Relaxed structures from a DFT study of an O vacancy near the interface of Al2O3 on 4H-SiC(0001)

They can include metastable forms and reference structures, such as a clean host or a free molecule. Learned potentials proposed many of the starting structures, and made any amorphous part.

A periodic cell (Al100C150H8O161Si150, charge -2), relaxed in HSE06:
569
Lattice="10.6706 11.0892 0 -11.5242 11.0892 0 0.2194 0.2714 24.2736" pbc="T T T"
C -3.355 11.868 0.127
C -0.781 3.089 0.247
C -3.792 3.765 0.239
C -4.623 6.66 0.233
C 6.439 6.695 0.21
C 0.44 8.209 0.208
C -5.527 9.619 0.183
C 7.751 11.932 0.173
C -1.223 14.167 0.229
C -4.243 14.819 0.201
C -7.239 15.516 0.177
C 3.841 15.534 0.184
C -0.025 19.293 0.194
C 0.035 0.09 0.296
C -7.687 7.51 0.282
C 3.454 7.524 0.303
C -2.421 8.909 0.256
C 5.577 9.719 0.262
C -8.532 10.463 0.273
C 2.587 10.483 0.277
C -0.374 11.176 0.298
C -6.364 12.597 0.328
C 4.739 12.635 0.344
C -2.884 20.008 0.279
C 2.205 2.325 0.36
C 1.287 5.237 0.367
C -1.642 5.983 0.442
C 1.777 13.425 0.371
C 0.835 16.32 0.358
C -2.094 17.066 0.415
Si -2.494 2.546 0.83
Si -6.373 6.194 0.773
Si 4.745 6.182 0.765
Si -4.211 8.404 0.793
Si 6.852 8.418 0.782
Si -5.052 11.348 0.802
Si -2.945 13.608 0.781
Si -3.847 16.558 0.837
Si 0.456 1.84 0.887
Si -3.371 5.462 0.918
Si 1.716 7.018 0.86
Si -7.195 9.206 0.902
Si 3.929 9.232 0.921
Si -10.248 9.889 0.878
Si 0.877 9.899 0.883
Si -2.103 10.677 0.86
Si 8.981 10.689 0.873
Si 6.054 11.399 0.856
Si 0.018 12.931 0.879
Si -5.935 14.357 0.854
Si 5.17 14.378 0.861
Si 1.246 18.104 0.854
Si 2.643 4.045 0.962
Si -1.181 7.703 0.987
Si -8.054 12.156 0.981
Si 3.057 12.165 0.992
Si 2.189 15.147 0.995
Si -0.848 15.832 1.048
Si -1.644 18.789 0.986
Si -0.388 4.748 1.063
C -6.371 6.23 2.713
C 4.727 6.224 2.719
C -4.198 8.442 2.717
C 6.89 8.453 2.729
C -5.065 11.383 2.727
C -2.939 13.61 2.722
C 0.48 1.804 2.786
C -2.504 2.54 2.756
C 2.609 4.025 2.832
C -3.372 5.481 2.804
C 1.749 6.972 2.775
C -1.218 7.711 2.846
C -7.22 9.204 2.779
C 3.883 9.213 2.798
C -10.2 9.923 2.776
C 0.912 9.928 2.78
C -2.08 10.669 2.76
C 9.01 10.675 2.773
C 6.04 11.416 2.768
C -8.064 12.142 2.83
C 3.039 12.154 2.838
C 0.056 12.897 2.778
C -5.932 14.354 2.761
C 5.168 14.372 2.768
C 2.178 15.119 2.846
C -3.812 16.565 2.76
C 1.308 18.057 2.769
C -1.659 18.795 2.845
C -0.384 4.748 2.896
C -0.822 15.833 2.881
Si -1.237 1.309 3.403
Si -2.103 4.247 3.446
Si -5.087 5.006 3.397
Si 3.043 5.756 3.407
Si -2.94 7.212 3.409
Si 5.179 7.949 3.36
Si -5.921 7.952 3.357
Si -8.925 8.691 3.405
Si 2.186 8.694 3.413
Si -0.8 9.445 3.416
Si -3.788 10.165 3.374
Si 7.304 10.168 3.39
Si -6.764 10.911 3.41
Si 4.34 10.919 3.425
Si -9.78 11.645 3.415
Si 1.322 11.651 3.417
Si -1.666 12.397 3.387
Si -4.644 13.117 3.361
Si 6.46 13.135 3.391
Si -7.625 13.88 3.426
Si 3.476 13.886 3.438
Si -2.551 15.332 3.413
Si -5.516 16.089 3.379
Si 2.607 16.853 3.411
Si -3.387 18.295 3.394
Si -1.24 20.53 3.417
Si 0.91 3.514 3.455
Si 0.062 6.484 3.459
Si 0.47 14.605 3.455
Si -0.383 17.57 3.455
C -1.235 1.306 5.305
C 0.907 3.511 5.336
C -2.094 4.254 5.33
C -5.083 5.005 5.296
C 3.038 5.742 5.307
C 0.055 6.476 5.337
C -2.943 7.217 5.302
C -5.926 7.952 5.27
C 5.17 7.951 5.276
C -8.916 8.688 5.303
C 2.184 8.69 5.309
C -0.801 9.443 5.305
C -3.791 10.165 5.277
C 7.304 10.169 5.292
C -6.776 10.907 5.299
C 4.322 10.914 5.312
C -9.773 11.644 5.307
C 1.328 11.649 5.308
C -1.659 12.394 5.291
C -4.648 13.119 5.273
C 6.45 13.132 5.296
C -7.63 13.868 5.315
C 3.469 13.874 5.323
C 0.478 14.603 5.334
C -2.527 15.338 5.309
C -5.509 16.087 5.285
C 2.61 16.836 5.309
C -0.376 17.564 5.335
C -3.375 18.3 5.296
C -1.234 20.529 5.309
Si 0.475 1.786 5.936
Si 2.616 4.015 5.933
Si -0.379 4.747 5.944
Si -3.373 5.494 5.927
Si -6.354 6.237 5.925
Si 4.746 6.232 5.917
Si 1.763 6.966 5.942
Si -1.233 7.715 5.924
Si -4.224 8.447 5.915
Si 6.872 8.444 5.915
Si -7.205 9.182 5.918
Si 3.895 9.182 5.921
Si 0.907 9.921 5.928
Si -2.088 10.668 5.912
Si 9.005 10.668 5.922
Si -5.069 11.396 5.907
Si 6.029 11.401 5.92
Si -8.061 12.139 5.919
Si 3.038 12.143 5.927
Si 0.048 12.876 5.932
Si -2.951 13.616 5.918
Si 8.149 13.619 5.935
Si -5.917 14.362 5.91
Si 5.179 14.369 5.927
Si 2.186 15.107 5.938
Si -0.814 15.835 5.937
Si -3.804 16.578 5.918
Si 1.329 18.057 5.944
Si -1.668 18.8 5.923
Si 0.474 21.008 5.928
C 0.48 1.781 7.821
C 2.616 4.009 7.821
C -0.379 4.742 7.827
C -3.364 5.497 7.809
C 4.747 6.229 7.81
C 1.76 6.955 7.826
C -1.233 7.714 7.802
C -4.227 8.446 7.804
C 6.87 8.443 7.806
C -7.209 9.182 7.815
C 3.889 9.182 7.818
C 0.911 9.912 7.812
C -2.089 10.666 7.798
C 9.006 10.667 7.809
C -5.078 11.392 7.793
C 6.018 11.395 7.806
C -8.061 12.138 7.803
C 3.037 12.143 7.811
C 0.054 12.873 7.817
C -2.952 13.614 7.81
C 8.144 13.617 7.824
C -5.913 14.364 7.801
C 5.182 14.37 7.814
C 2.187 15.102 7.826
C -0.809 15.832 7.823
C -3.791 16.581 7.803
C 4.318 17.323 7.816
C 1.33 18.046 7.831
C -1.663 18.802 7.804
C 0.48 20.999 7.814
Si -0.814 3.008 8.437
Si -1.658 5.994 8.441
Si 3.465 7.456 8.449
Si 0.475 8.184 8.444
Si -2.52 8.94 8.432
Si 8.574 8.938 8.438
Si -8.49 10.419 8.447
Si 2.612 10.421 8.449
Si -0.373 11.139 8.428
Si -3.383 11.885 8.43
Si 7.713 11.886 8.443
Si -6.348 12.635 8.414
Si 4.749 12.639 8.427
Si -9.332 13.371 8.441
Si 1.765 13.374 8.447
Si -1.242 14.099 8.43
Si -7.196 15.591 8.434
Si 3.898 15.596 8.444
Si -2.088 17.082 8.443
Si -5.067 17.805 8.448
Si -0.802 22.227 8.436
Si 1.33 5.23 8.458
Si -4.641 6.721 8.453
Si -5.501 9.673 8.454
Si 5.597 9.669 8.457
Si -4.212 14.872 8.451
Si 6.884 14.877 8.46
Si 0.898 16.321 8.463
Si 3.035 18.549 8.456
Si 0.043 19.273 8.45
C -0.828 2.99 10.315
C -1.642 6.008 10.311
C -4.635 6.717 10.336
C 3.455 7.449 10.344
C 0.484 8.168 10.334
C -2.523 8.944 10.308
C 8.569 8.943 10.316
C -8.491 10.429 10.35
C -0.366 11.122 10.31
C -3.401 11.875 10.324
C 7.69 11.878 10.339
C -6.348 12.646 10.285
C 4.749 12.65 10.297
C -9.326 13.375 10.348
C -1.252 14.081 10.309
C -7.194 15.581 10.329
C 3.9 15.588 10.34
C -2.072 17.095 10.316
C -5.062 17.799 10.331
C 0.051 19.258 10.344
C -0.797 22.209 10.32
C 1.327 5.209 10.365
C -5.508 9.668 10.361
C 5.585 9.66 10.361
C 2.611 10.431 10.353
C 1.773 13.377 10.357
C -4.2 14.889 10.369
C 6.894 14.898 10.376
C 0.895 16.301 10.374
C 3.027 18.546 10.354
Si 0.475 1.766 10.896
Si 2.628 4.007 10.939
Si -0.414 4.729 10.937
Si 4.762 6.225 10.935
Si -1.238 7.729 10.95
Si 3.878 9.17 10.949
Si 0.909 9.884 10.944
Si -2.094 10.659 10.898
Si 8.996 10.659 10.906
Si -8.037 12.158 10.944
Si 0.048 12.856 10.893
Si -2.964 13.593 10.889
Si 8.126 13.6 10.9
Si -5.901 14.357 10.915
Si 5.194 14.363 10.927
Si -0.847 15.818 10.947
Si 4.335 17.322 10.943
Si -3.315 5.557 11.032
Si 1.752 6.927 10.96
Si -4.22 8.433 10.992
Si 6.872 8.424 10.995
Si -7.216 9.182 10.956
Si -5.115 11.398 10.968
Si 5.975 11.389 10.976
Si 3.064 12.16 10.957
Si 2.198 15.1 10.951
Si -3.746 16.638 11.03
Si 1.323 18.02 10.969
Si -1.673 18.817 10.961
Si 0.479 20.973 10.956
H 0.509 1.72 12.37
H 4.732 6.197 12.425
H 0.071 12.81 12.367
H 4.31 17.296 12.434
O -0.539 4.655 12.517
O -2.006 10.727 12.53
O 9.067 10.728 12.54
O -3.072 13.503 12.548
O -0.984 15.736 12.529
O 2.791 4.012 12.618
O 1.835 6.881 12.618
O -1.34 7.899 12.601
O -4.174 8.308 12.59
O 6.904 8.287 12.592
O -7.312 9.291 12.6
O 3.759 9.254 12.599
O 0.894 9.677 12.584
O 5.748 11.436 12.604
O -5.324 11.486 12.605
O -7.894 12.246 12.615
O 3.211 12.247 12.633
O 8.007 13.54 12.561
O -5.909 14.266 12.586
O 5.183 14.282 12.599
O 2.356 15.108 12.633
O 1.403 17.974 12.63
O -1.785 18.983 12.613
O 0.464 20.765 12.598
O -3.115 5.739 12.654
O -3.556 16.813 12.653
Al -2.976 7.435 13.545
Al 4.253 10.822 13.478
Al -6.838 10.856 13.486
Al -7.494 13.973 13.538
Al 3.593 13.981 13.563
Al -3.438 18.491 13.561
Al -1.721 4.06 13.667
Al 2.031 8.478 13.662
Al -0.903 9.421 13.679
Al -4.613 13.375 13.708
Al -2.162 15.134 13.685
Al 1.564 19.57 13.685
Al -1.39 20.498 13.705
Al -1.946 12.097 13.756
Al 9.134 12.109 13.759
Al 6.479 13.448 13.759
Al 2.572 5.39 13.935
Al 2.122 16.488 13.951
O -0.756 2.583 14.121
O -1.184 13.667 14.142
O -0.598 11.097 14.407
O 10.447 11.082 14.429
O -3.346 3.769 14.586
O -2.37 8.896 14.61
O -8.39 10.103 14.597
O 2.739 10.128 14.587
O -3.556 12.067 14.592
O 7.529 12.109 14.598
O -6.419 12.951 14.601
O 4.715 13.033 14.64
O -3.791 14.806 14.553
O -2.845 19.948 14.626
O 3.947 4.349 14.72
O 2.901 7.053 14.705
O 3.498 15.462 14.744
O 2.433 18.15 14.732
O 0.504 8.772 14.764
O 0.038 19.865 14.787
O 1.28 4.516 14.94
Al -10.035 10.991 14.891
Al 1.11 11.02 14.887
O -9.521 12.702 14.879
O 1.616 12.741 14.873
O -1.303 5.183 15.048
O 0.83 15.612 14.961
Al 0.713 2.766 15.059
O -5.938 10.405 15.117
O 5.165 10.455 15.126
Al 0.289 13.853 15.068
O -1.773 16.234 15.096
O -3.436 6.816 15.232
O -3.896 17.852 15.24
Al -3.104 5.138 15.718
Al -3.618 16.154 15.73
Al -4.415 11.139 15.773
Al 6.695 11.164 15.783
Al 0.17 5.466 15.971
Al -7.282 9.574 16.048
Al -0.298 16.54 15.995
Al 3.846 9.599 16.064
Al -2.912 8.372 16.22
Al -6.796 12.439 16.24
Al -3.379 19.42 16.245
Al 4.324 12.454 16.255
Al -7.078 15.443 16.414
Al 4.007 15.46 16.434
Al 2.861 7.141 16.466
Al 2.386 18.225 16.494
O -0.134 2.39 16.628
O 0.991 6.882 16.578
Al 0.408 8.606 16.596
O -10.536 10.645 16.649
O 0.618 10.652 16.631
O -0.531 13.432 16.644
O 0.525 17.954 16.612
Al -0.073 19.691 16.631
O -5.285 15.397 16.703
O -6.587 7.965 16.822
O 4.54 7.994 16.808
O 2.329 8.861 16.824
O 5.791 15.455 16.764
O -8.807 8.856 16.856
O -3.718 9.975 16.887
O 7.38 9.993 16.887
O -5.131 12.431 16.851
O 5.988 12.469 16.883
O -7.628 11.08 16.996
O 3.489 11.1 17.014
O -7.497 13.828 17.118
O 3.252 5.502 17.233
O -1.356 8.451 17.151
O 3.622 13.841 17.153
O -1.825 19.537 17.156
O -2.182 5.094 17.309
O 2.798 16.594 17.274
O -2.711 16.048 17.352
Al 0.215 0.946 17.583
O 0.38 4.706 17.624
Al -0.144 12.004 17.601
O -0.103 15.759 17.642
Al -1.036 3.586 17.745
O -3.8 7.437 17.713
Al -4.655 13.969 17.679
Al 6.42 14.032 17.705
O -4.252 18.492 17.712
Al -9.168 10.44 17.841
Al -1.489 14.591 17.751
Al 1.958 10.393 17.878
O -2.97 13.614 18.06
O 8.106 13.773 18.093
Al -5.476 7.738 18.196
Al 5.605 7.741 18.223
Al 1.912 5.146 18.426
Al -2.448 6.478 18.374
O 1.463 12.135 18.404
O -9.671 12.165 18.366
Al 1.429 16.22 18.431
Al -3.059 17.394 18.431
O 9.587 11.3 18.518
O 0.65 9.033 18.645
O -1.361 11.146 18.566
Al -8.235 13.176 18.592
Al 2.87 13.175 18.611
Al -3.956 10.226 18.684
Al 7.187 10.321 18.679
O 0.106 20.058 18.659
O -5.55 9.424 18.891
O 5.6 9.472 18.874
Al -1.137 9.059 18.982
Al -1.667 19.941 19.002
O -0.438 2.648 19.205
O 2.382 3.527 19.212
O -0.872 13.631 19.224
O 1.933 14.612 19.22
O 2.79 9.926 19.338
O -8.417 9.951 19.331
O -5.419 14.429 19.262
O 5.263 6.354 19.388
O -1.252 7.22 19.419
O -6.911 12.208 19.436
Al -2.364 12.451 19.39
Al 8.727 12.605 19.4
O 5.733 14.545 19.365
O -1.809 18.149 19.402
O -5.743 6.429 19.511
O -4.094 11.799 19.5
O 6.947 11.937 19.525
O 4.198 12.258 19.491
O -2.85 9.266 19.624
O 8.205 9.282 19.628
O 1.731 6.423 19.68
Al -6.797 10.416 19.673
Al 4.383 10.441 19.7
O 1.244 17.486 19.694
O -2.959 5.511 19.774
Al 1.349 19.471 19.839
Al 1.891 8.365 19.864
O -3.593 16.504 19.857
Al -4.614 5.105 19.957
Al -5.259 16.077 19.991
Al 1.009 2.824 20.14
Al 0.572 13.9 20.148
Al -5.666 13.126 20.488
Al 5.537 13.117 20.457
O -7.719 8.098 20.6
O 3.516 8.076 20.647
Al -1.639 6.29 20.935
O -0.821 9.65 21
O -10.029 12.422 21.042
Al -2.242 17.313 20.976
O -1.362 20.753 21.036
Al -6.679 6.86 21.065
O 1.116 12.438 21.062
O 0.652 4.164 21.203
Al 4.504 6.754 21.152
O -1.885 12.173 21.2
O 9.256 12.377 21.196
O 0.193 15.243 21.206
Al 1.539 5.759 21.439
Al -2.543 9.164 21.425
O -6.605 10.283 21.437
Al 1.011 16.884 21.435
O 1.481 9.043 21.542
Al 8.38 9.192 21.488
O 4.595 10.352 21.46
Al -0.337 11.325 21.512
Al 10.693 11.34 21.495
O 0.926 20.096 21.522
O 3.352 5.373 21.575
O -7.152 13.495 21.584
O 4.019 13.634 21.617
O 2.976 16.539 21.612
O -0.049 6.844 21.722
O -2.8 7.388 21.727
O -5.525 15.515 21.681
O -0.592 17.888 21.73
O -3.331 18.472 21.68
O -4.657 5.167 21.792
O -5.377 7.854 21.849
O -4.319 13.267 21.779
O 6.816 13.512 21.788
O 7.362 10.643 21.938
O -1.847 4.721 22.042
Al -8.095 9.3 22.046
Al 3.165 9.29 22.043
O -3.824 10.295 21.975
O -2.384 15.717 22.018
Al 2.597 12.509 22.14
Al -8.586 12.517 22.158
Al -3.251 11.961 22.38
Al 7.933 12.202 22.423
Al -3.438 4.01 22.545
Al 6.56 7.326 22.478
Al 0.049 8.522 22.506
Al -5.36 9.57 22.487
Al -4.006 14.961 22.494
Al -7.264 15.184 22.492
Al -0.522 19.608 22.489
Al -4.208 6.795 22.576
Al 5.947 9.757 22.558
Al 3.519 15.143 22.622
Al -0.769 15.315 22.74
Al -0.256 4.214 22.755
O -8.375 10.924 23.046
O -7.555 8.047 23.142
O -1.721 9.15 23.139
O 2.803 10.948 23.053
O 2.612 2.793 23.199
O 1.182 5.283 23.242
O 3.66 8.045 23.16
O -11.196 11.448 23.154
O -0.013 11.441 23.162
O 2.202 13.89 23.191
O 0.761 16.346 23.225
O -2.228 20.206 23.161
H -6.178 12.858 23.508
H 4.956 12.882 23.524
H -1.37 6.298 23.628
H -1.817 17.405 23.601
